Relaxed point defects in Zn3Zr3N (Fd-3m)

Each is one defect in a periodic cell, named by the atoms that it adds and removes. Nearby atoms may have rearranged, and its site needn't be the most stable one. Unless it was free, the lattice is the bulk crystal's, which may come from another functional.

One interstitial H atom (HN8Zn24Zr24), relaxed in r2SCAN with the lattice free:
57
Lattice="-6.0431 0 6.0431 6.0431 0 6.0431 0 12.0777 0" pbc="T T T"
Zn 0.529 2.465 0.543
Zr 1.498 5.273 1.513
Zr -0.767 7.532 1.512
Zr 1.498 9.791 1.513
Zr -1.523 10.555 2.263
Zn 0.526 0.527 2.485
Zn 2.468 2.465 2.482
Zn -0.014 3.001 3.025
N 3.009 6.024 3.023
N -0.013 9.043 3.024
Zn 3.006 12.062 3.02
Zn -2.494 3.549 3.563
Zn -0.552 5.483 3.563
Zn 3.552 9.588 3.566
Zr 1.499 7.532 3.778
Zr -1.523 0.746 4.534
Zr 4.52 2.258 4.534
Zr 2.257 4.516 4.534
Zr 4.52 6.775 4.534
Zr -1.523 8.286 4.534
Zr -3.795 10.555 4.534
H -1.523 10.555 4.534
Zr 0.748 10.555 4.534
Zr 1.499 1.5 5.291
Zr -4.546 7.532 5.291
Zn -0.552 3.549 5.505
Zn -2.494 5.483 5.505
Zn 5.488 9.588 5.503
Zn 3.552 11.522 5.503
Zn -3.032 3.001 6.043
N 3.009 3.008 6.045
Zn -0.014 6.031 6.043
N 6.031 6.024 6.045
N -3.034 9.043 6.045
Zn 3.006 9.048 6.048
N -0.013 12.067 6.045
Zn 6.034 12.062 6.048
Zn -3.573 0.527 6.584
Zn 2.468 6.568 6.586
Zn 0.526 8.505 6.584
Zr 4.52 4.516 6.798
Zr -1.523 10.555 6.806
Zr -0.767 1.5 7.557
Zr 3.763 1.5 7.555
Zr 1.498 3.759 7.556
Zr -2.28 7.532 7.557
Zr 1.498 11.319 7.556
Zr -1.523 4.516 8.314
Zn 0.529 6.568 8.525
Zn 2.47 8.505 8.528
N -0.012 3.008 9.066
Zn 3.011 6.031 9.068
Zn -0.009 9.048 9.063
N 3.009 12.067 9.067
Zn -0.555 11.522 9.609
Zr 1.498 1.5 9.821
Zr 0.74 4.516 10.577
